Relaxed structures: amorphous Si66Al22Y12 oxynitride with 54% N

A learned potential made each cell by melting and quenching, and DFT then relaxed it at 0 K.

A cell of the glass, with its volume free (Al9N32O27Si27Y5), relaxed in r2SCAN+rVV10:
100
Lattice="10.6059 0 0 0 10.6059 0 0 0 10.6059" pbc="T T T"
N 0.383 2.142 0.102
N 6.62 3.697 0.137
O 0.382 9.888 0.216
O 5.004 6.999 0.49
N 5.137 1.558 0.604
Si 6.781 0.644 0.656
Y 1.125 4.398 0.669
Y 4.474 9.128 0.803
Si 8.988 7.088 0.902
Al 8.048 4.378 1.002
O 10.387 6.202 0.979
Si 5.451 3.23 1.25
N 4.22 4.507 1.203
N 7.752 6.092 1.467
Si 0.932 1.474 1.568
Si 10.519 9.72 1.742
O 2.4 0.537 1.813
Al 6.119 6.734 1.95
N 9.273 8.521 1.852
O 1.573 2.867 2.19
O 8.639 3.248 2.187
O 2.21 5.772 2.247
N 6.829 0.253 2.308
O 6.38 8.37 2.347
N 10.456 0.588 2.516
O 1.229 8.973 2.693
Al 7.792 9.296 2.712
Si 3.67 5.247 2.761
N 6.077 3.21 2.897
Al 5.187 0.322 3.03
Y 0.501 6.878 3.025
N 3.93 9.466 3.126
Si 2.305 10.168 3.136
N 4.715 6.544 3.188
Si 7.736 3.005 3.487
O 0.101 4.605 3.456
N 3.569 4.067 3.956
Si 4.399 7.991 4.034
N 4.411 1.434 4.163
Si 4.92 3.079 4.191
O 7.928 1.587 4.304
Y 1.593 3.143 4.287
O 8.578 9.434 4.412
N 1.987 0.372 4.74
N 8.161 4.174 4.712
Si 9.656 4.975 4.653
N 9.723 6.615 4.769
O 3.099 7.761 5.038
O 5.721 8.488 4.97
Si 8.403 0.31 5.121
Si 3.499 0.898 5.478
N 5.717 3.151 5.71
Al 9.506 8.095 5.72
N 9.862 0.644 5.938
O -0.001 4.136 5.872
N 0.719 8.756 5.92
Si 0.829 10.434 5.938
Al 7.144 4.079 6.186
Si 5.839 9.56 6.164
O 7.163 10.52 6.203
Si 2.087 7.77 6.353
N 4.32 10.317 6.369
N 3.142 2.206 6.521
N 1.743 6.165 6.795
Si 4.567 3.095 6.951
O 4.165 4.64 7.08
Si 0.584 5.015 7.119
N 8.736 7.997 7.35
N 1.122 0.552 7.641
Si 10.018 1.068 7.59
O 5.721 8.935 7.725
N 2.973 8.3 7.814
Si 4.116 9.542 7.882
Al 2.038 2.166 8.043
O 1.556 3.928 7.98
N 7.405 4.289 7.988
Al 2.893 5.273 7.969
N 9.947 5.467 8.182
N 9.562 2.492 8.333
N 5.27 2.55 8.484
Si 9.675 7.194 8.482
O 9.538 10.446 8.549
Si 8.984 4.109 8.557
N 0.566 7.916 8.893
Y 7.689 9.364 8.866
Si 6.17 3.9 9.137
Al 0.486 9.758 9.125
O 4.14 10.583 9.145
O 5.164 5.196 9.262
Si 2.183 7.613 9.298
Si 4.383 1.583 9.622
O 2.895 2.204 9.565
N 2.718 5.974 9.688
O 8.722 7.473 9.888
Si 9.42 2.102 10.149
O 9.156 3.932 10.234
N 8.109 1.132 10.407
O 2.715 8.58 10.446
Si 4.246 5.683 10.497
O 6.31 9.844 10.468

A cell of the glass, with its volume free (Al9N32O27Si27Y5), relaxed in r2SCAN+rVV10:
100
Lattice="10.6243 0 0 0 10.6243 0 0 0 10.6243" pbc="T T T"
O 6.516 5.415 0.009
Si 3.233 3.01 0.106
Si 8.141 5.334 0.105
O 1.46 3.16 0.332
O 4.188 0.013 0.529
Si 9.671 10.202 0.692
N 9.916 1.322 0.755
Si 8.193 1.528 0.935
N 7.977 10.373 1.041
N 1.799 0.401 1.053
Al 1.469 8.863 1.103
Si 0.812 1.857 1.265
N 0.84 6.945 1.308
Si 9.856 7.393 1.46
Si 4.629 7.65 1.49
N 5.81 8.836 1.468
O 8.589 4.742 1.594
N 3.561 2.457 1.748
Si 3.38 0.71 1.779
O 2.988 8.045 1.862
N 10.327 9.145 1.92
O 2.478 4.998 2.249
Si 6.987 9.631 2.19
O 7.642 2.093 2.338
Si 2.066 6.589 2.379
O 8.802 6.989 2.637
O 4.881 6.661 2.741
Si 2.549 3.444 2.754
N 1.037 2.573 2.869
Si 8.586 5.382 3.143
O 3.738 10.586 3.141
N 9.618 0.836 3.747
Si 8.017 1.318 3.745
N 7.252 10.303 3.701
Al 10.424 9.779 3.775
O 1.978 6.981 3.922
N 7.029 5.119 3.973
Si 0.443 1.542 4.192
Al 5.852 6.56 4.155
N 1.363 0.095 4.345
O 2.964 3.628 4.324
N 9.724 5.161 4.355
O 7.068 7.754 4.576
Si 3.059 10.594 4.679
Si 7.718 9.198 4.946
N 7.372 2.265 4.952
Si 6.801 3.82 5.054
N 9.458 8.819 5.064
Y 0.983 4.583 5.341
Al 2.935 7.399 5.35
N 3.944 1.229 5.446
O 0.224 2.341 5.627
Si 3.709 2.866 5.595
O 4.678 6.673 5.556
N 3.39 9.224 5.643
N 5.209 3.649 5.865
Y 8.639 6.252 5.981
N 2.234 6.076 6.344
N 7.201 9.851 6.405
Y 6.046 1.129 6.497
O 7.262 4.624 6.568
Si 10.013 8.945 6.674
O 2.69 3.157 6.82
Al 10.105 1.65 7.144
Si 4.881 6.901 7.23
O 6.451 7.341 7.153
Si 5.814 4.259 7.35
O 10.495 5.496 7.296
N 0.796 8.246 7.317
Si 3.612 9.604 7.333
O 10.261 10.496 7.254
Si 1.168 6.602 7.459
N 8.892 8.016 7.634
Si 7.26 8.684 7.614
O 8.544 2.102 7.747
N 3.821 7.997 7.949
Al 2.323 1.899 8
O 4.947 10.422 7.972
N 2.333 10.597 8.102
N 5.031 5.472 8.222
O 0.615 2.406 8.289
O 6.247 3.002 8.272
Al 0.834 9.588 8.581
Si 7.791 2.844 8.995
O 1.644 6.281 9.043
Y 0.249 4.368 9.274
N 7.246 8.866 9.278
Si 8.829 8.237 9.419
N 3.333 1.943 9.499
N 8.658 4.235 9.525
Al 2.956 7.444 9.475
Al 2.859 0.202 9.934
N 10.06 9.402 9.866
Si 5.033 5.549 9.999
O 2.131 8.952 10.04
Y 6.078 10.487 10.045
N 7.293 1.829 10.221
O 4.037 4.363 10.488
N 4.31 6.95 10.589
N 8.983 6.921 10.586

A cell of the glass, with its volume free (Al9N32O27Si27Y5), relaxed in r2SCAN+rVV10:
100
Lattice="10.3542 0 0 0 10.3542 0 0 0 10.3542" pbc="T T T"
Si 3.59 7.241 0.049
N 6.705 1.488 0.128
Al 10.308 4.041 0.129
Si 9.26 6.86 0.121
Si 7.257 3.14 0.277
O 2.227 6.362 0.321
O 5.111 6.736 0.458
N 7.735 6.347 0.875
O 3.295 8.492 1.035
Y 3.648 0.539 1.119
N 8.19 9.531 1.131
O 1.317 0.749 1.341
N 10.22 7.471 1.358
Si 7.016 0.396 1.463
N 4.112 4.428 1.613
Si 1.107 6.352 1.615
N 0.663 4.72 1.74
O 5.662 9.922 1.776
N 7.716 3.619 1.888
Si 7.795 5.272 2.338
Al 9.488 8.824 2.396
Y 6.469 8.069 2.478
N 10.086 2.318 2.743
Si 3.064 8.181 2.672
Si 4.671 5.518 2.806
N 7.449 1.126 2.944
N 4.818 2.02 2.933
N 2.188 2.589 2.894
Si 3.695 3.257 2.941
O 6.287 5.742 2.861
O 1.93 7.026 2.873
Si 0.917 1.04 3.023
Si 8.46 2.502 3.04
Si 0.853 3.621 3.046
O 4.375 7.168 2.97
O 0.084 9.999 3.099
N 3.129 9.73 3.192
N 8.841 5.561 3.603
Si 6.08 1.606 3.837
N 8.374 8.251 3.781
N 4.019 4.58 4.056
N 8.226 3.055 4.652
N 0.587 4.132 4.72
N 5.971 9.085 4.695
N 1.488 0.804 4.751
Si 9.25 4.41 4.799
Si 2.817 10.06 4.798
Al 9.024 6.892 4.976
Si 7.749 9.072 5.11
O 0.389 7.443 5.369
N 6.24 1.429 5.512
N 3.148 8.32 5.513
Si 4.245 5.137 5.647
O 8.511 0.05 5.725
Si 4.933 7.912 5.684
N 5.417 6.326 5.779
N 3.887 0.448 5.914
Si 5.489 10.286 5.915
Al 8.15 1.793 6.016
Si 1.899 7.213 5.973
O 8.857 5.342 6.113
Si 1.269 1.36 6.341
Al 1.537 4.176 6.304
N 2.707 5.689 6.259
N 8.039 7.991 6.442
O 4.893 3.871 6.522
Al 4.337 2.154 6.64
O 10.139 1.967 6.782
N 2.449 2.563 6.929
N 5.44 8.906 7.08
O 1.358 10.265 7.115
Y 6.943 4.815 7.174
Y 10.034 8.929 7.314
O 7.938 2.68 7.554
O 1.457 7.516 7.591
Si 6.899 8.217 7.786
O 5.335 1.42 7.944
O 1.252 4.636 8.021
Y 3.272 9.502 8.016
Al 2.385 6.015 8.276
Al 9.448 2.205 8.517
N 6.762 6.685 8.557
N 7.257 9.7 8.74
Al 2.306 3.224 8.76
O 3.567 7.375 8.815
Si 5.993 0.534 9.129
O 3.487 4.719 9.107
N 9.746 0.425 9.35
O 9.175 8.114 9.36
O 2.21 0.2 9.562
N 0.784 2.601 9.606
O 9.913 5.604 9.748
O 4.745 10.028 9.681
Si 8.589 9.638 9.834
O 8.728 3.253 9.909
N 6.099 4.297 9.955
Si 0.889 0.948 10.12
O 3.676 2.532 10.064
Si 6.45 6.05 10.06
Si 4.368 3.986 10.326

A cell of the glass, with its volume free (Al9N32O27Si27Y5), relaxed in r2SCAN+rVV10:
100
Lattice="10.579 0 0 0 10.579 0 0 0 10.579" pbc="T T T"
O 8.931 9.823 0.071
Si 8.763 0.879 0.202
N 7.698 4.222 0.319
N 0.865 8.415 0.346
O 3.178 9.378 0.272
Al 6.128 5.359 0.535
N 5.262 3.626 0.589
O 9.811 6.137 0.556
N 7.191 1.353 0.783
Si 9.297 4.627 0.826
Al 1.051 1.613 0.918
N 5.649 9.247 1.01
Si 6.754 2.958 1.141
N 2.221 3.359 1.136
Si 6.826 8.013 1.275
N 9.888 1.293 1.395
Y 2.607 7.414 1.385
Si 4.004 3.387 1.669
O 6.254 6.552 1.818
Al 6.63 10.513 1.815
O 1.802 0.726 2.194
Y 10.274 9.492 2.187
O 1.212 5.875 2.328
N 7.795 8.998 2.431
Si 1.941 4.424 2.492
O 9.112 4.441 2.494
N 4.26 1.972 2.603
N 3.64 4.855 2.661
N 6.722 3.227 2.826
O 1.613 8.624 3.038
Si 3.001 0.956 3.239
Y 8.959 2.066 3.317
O 3.845 7.54 3.431
O 3.799 10.112 3.402
N 6.742 0.626 3.52
Si 5.722 2.007 3.587
N 1.038 3.801 3.713
Al 7.657 4.569 3.708
Si 2.926 8.861 3.933
Si 3.741 5.978 4.004
O 9.977 7.045 4.043
Si 7.739 9.856 3.991
Al 0.559 5.69 4.059
N 9.352 10.496 4.213
N 2.301 1.378 4.71
N 2.258 6.007 4.86
N 7.481 6.038 4.855
Si 1.391 2.768 4.992
O 5.237 2.407 5.053
N 7.979 3.346 5.093
O 4.916 5.817 5.088
Si 9.024 6.598 5.266
O 7.102 9.113 5.292
N 10.353 2.337 5.442
O 2.684 9.157 5.5
O 9.98 5.169 5.586
Si 9.941 0.631 5.692
Si 6.255 5.897 6.041
Al 6.526 2.813 6.092
Si 9.32 3.628 6.086
Al 2.273 0.253 6.194
Si 2.501 5.236 6.319
N 2.076 3.629 6.371
O 0.566 10.514 6.448
O 8.565 0.892 6.526
O 8.887 7.675 6.456
Si 7.481 8.511 6.756
O 6.176 4.454 6.854
O 4.935 9.98 6.957
N 6.352 7.208 7.247
Y 3.648 8.262 7.256
N 3.215 1.322 7.473
N 3.233 6.09 7.465
N 6.333 1.682 7.66
N 8.961 3.748 7.741
Si 4.791 0.736 7.824
Si 7.814 0.687 7.936
Si 2.271 2.672 7.852
N 7.751 9.551 8.085
O 0.703 2.285 8.181
O 2.151 9.14 8.476
Si 9.896 2.822 8.815
Y 6.849 3.683 8.801
Si 6.064 7.163 9.026
O 9.969 7.498 8.965
N 2.722 3.701 9.108
Al 3.5 5.381 9.058
N 8.781 1.527 9.182
O 4.839 8.288 9.216
Al 8.643 8.577 9.418
O 4.86 0.358 9.46
N 5.317 5.697 9.491
Si 1.744 9.585 9.962
O 1.319 0.541 10.143
Si 1.571 4.197 10.249
N 1.807 5.927 10.179
Si 0.316 6.969 10.171
N 7.291 7.524 10.183
N 10.461 3.665 10.33
Si 4.696 9.562 10.272

A cell of the glass, with its volume free (Al9N31O27Si27Y4), relaxed in r2SCAN+rVV10:
98
Lattice="10.3689 0 0 0 10.3689 0 0 0 10.3689" pbc="T T T"
O 3.54 4.435 0.012
O 0.727 10.15 0.111
O 9.871 2.163 0.259
Si 9.047 5.515 0.279
N 6.273 8.374 0.294
Si 9.672 0.446 0.502
N 8.885 7.221 0.459
Si 5.428 1.525 0.828
Y 2.249 8.585 0.952
N 5.833 3.169 1.087
N 3.74 1.895 1.184
Si 4.205 3.567 1.23
N 4.027 6.856 1.274
Si 7.227 4.099 1.51
N 6.399 0.556 1.798
N 9.197 4.676 1.8
Si 6.101 9.222 1.825
O 1.436 2.723 2.039
Al 9.945 2.802 2.047
N 9.402 0.736 2.206
O 6.464 5.39 2.238
Al 8.838 7.605 2.334
Si 2.606 1.592 2.438
O 7.922 2.751 2.419
Si 4.961 6.035 2.384
O 4.471 9.275 2.396
O 4.019 4.581 2.601
N 0.249 8.199 2.639
Si 7.681 1.12 2.738
N 7.46 8.745 2.713
N 2.061 10.331 2.728
Al 0.233 9.967 3.1
Al 9.499 5.146 3.559
O 5.152 7.031 3.641
Si 3.323 9.453 3.606
O 0.857 5.755 3.719
O 10.248 3.192 3.798
N 3.184 2.095 3.938
O 8.703 6.67 3.853
Y 2.22 3.985 3.986
Si 0.942 7.388 3.973
N 2.496 8.03 4.24
N 7.273 0.75 4.349
Al 7.743 9.331 4.387
O 9.635 9.883 4.66
O 8.851 4.529 5.188
Si 5.668 7.046 5.158
N 3.842 9.913 5.182
O 6.475 5.602 5.261
Si 9.775 3.211 5.359
Al 2.991 1.179 5.467
O 0.214 7.48 5.513
N 6.861 8.255 5.662
O 1.29 0.856 5.915
Si 7.417 1.432 5.864
Si 3.225 8.414 5.857
Si 10.109 0.346 6.039
N 9.126 1.829 6.046
O 6.351 2.77 6.016
O 0.816 3.776 5.963
N 4.307 7.087 6.135
Y 8.54 6.52 6.282
Si 6.397 4.427 6.383
O 3.053 2.839 6.511
O 4.814 4.5 6.877
Si 0.603 8.206 6.978
N 7.13 0.345 7.151
N 2.21 8.544 7.184
Si 6.645 9.07 7.2
Si 1.752 3.521 7.297
N 10.067 9.605 7.3
Al 4.654 2.713 7.442
Al 3.825 5.906 7.41
N 7.538 4.874 7.496
O 3.91 1.069 7.749
N 2.196 5.088 7.804
O 0.04 6.909 7.899
N 5.127 9 8.028
N 0.935 2.485 8.345
Y 1.612 0.211 8.415
N 7.345 7.901 8.385
O 5.871 3.11 8.633
O 8.38 2.588 8.782
Si 7.246 3.93 8.834
Si 1.024 5.892 8.824
Al 7.407 0.905 8.928
Si 4.544 10.362 8.856
O 4.594 6.495 9.02
Si 10.026 3.078 9.233
Si 5.689 7.821 9.157
N 10.184 4.788 9.487
N 5.716 0.82 9.689
O 3.28 9.833 9.744
N 1.927 6.736 9.962
Si 7.958 8.412 9.984
N 8.457 10.1 9.951
N 7.575 4.693 10.274
Si 3.43 6.071 10.326

A cell of the glass, with its volume free (Al9N32O27Si27Y5), relaxed in r2SCAN+rVV10:
100
Lattice="10.4442 0 0 0 10.4442 0 0 0 10.4442" pbc="T T T"
O 4.393 5.509 0.079
Y 8.849 7.205 0.163
O 7.324 10.421 0.203
O 7.255 5.333 0.367
Y 2.486 6.897 0.447
N 2.107 0.801 0.686
Al 5.856 6.261 0.707
O 0.706 3.12 0.883
Si 4.976 2.207 1.047
O 3.463 8.781 1.054
O 4.648 0.579 1.339
O 9.381 9.134 1.325
Y 5.735 9.096 1.39
Si 3.179 10.267 1.536
Si 1.906 2.283 1.563
Si 7.99 2.797 1.556
Si 8.289 10.352 1.601
N 3.487 2.972 1.687
N 8.992 1.407 1.887
N 6.299 2.7 2.002
N 0.892 6.998 2.146
N 5.804 7.03 2.407
O 3.218 6.343 2.613
N 8.2 3.993 2.737
N 8.755 6.913 2.825
Al 10.077 8.235 2.782
N 7.223 9.878 2.864
O 2.993 10.207 3.137
N 1.4 1.891 3.176
Al 10.074 1.081 3.334
Si 3.658 3.567 3.302
Si 1.68 6.062 3.281
Si 4.661 6.309 3.402
Si 6.608 3.89 3.463
N 4.975 4.601 3.537
O 2.177 4.391 3.597
Si 8.807 5.343 3.553
Al 7.171 7.219 3.702
N 10.323 9.75 3.905
Si 2.604 0.993 4.124
N 3.856 2.185 4.348
Al 0.79 3.272 4.441
N 10.268 4.873 4.392
N 7.3 5.462 4.522
Si 7.064 10.012 4.566
O 9.844 2.129 4.721
O 1.784 6.77 4.799
O 6.42 2.917 4.881
N 4.636 7.001 4.93
O 7.254 8.419 5.037
N 5.533 0.097 5.23
Si 5.259 1.817 5.303
N 1.922 0.399 5.547
O 8.094 0.436 5.455
Si 0.334 10.103 5.491
Si 3.233 6.806 5.757
Si 9.773 4.917 6.054
O 9.41 6.551 6.088
N 1.638 3.078 6.161
Y 5.809 5.124 6.168
O 3.371 5.183 6.206
Al 8.836 1.825 6.335
Al 0.731 7.12 6.327
O 0.024 8.765 6.491
O 8.899 3.67 6.579
Si 1.488 1.535 6.811
N 10.343 0.764 6.899
Si 5.214 0.04 6.973
N 5.164 1.809 7.046
N 2.412 7.62 6.959
Si 2.225 4.353 7.103
N 0.745 5.364 7.143
Y 7.969 7.815 7.068
O 3.744 9.916 7.295
O 5.966 6.931 7.567
Si 2.852 8.801 8.034
N 6.164 9.564 8.124
Al 10.299 9.751 8.095
N 7.622 1.434 8.205
O 2.18 1.525 8.312
Si 6.163 2.347 8.404
N 6.33 4.12 8.384
O 3.026 4.25 8.497
Si 10.42 5.311 8.728
N 8.768 5.699 8.744
Si 5.585 8.012 8.76
N 8.77 9.116 8.751
N 1.528 9.466 8.922
Si 7.568 10.333 8.936
O 0.223 3.715 8.961
O 3.945 8.043 9.043
Al 4.539 4.152 9.377
Si 7.7 4.537 9.438
Si 1.574 0.619 9.534
O 10.443 1.167 9.657
N 5.105 2.414 9.828
O 0.639 6.383 9.751
Si 10.092 2.722 10.105
N 6.404 7.74 10.192
N 8.485 3.209 10.365
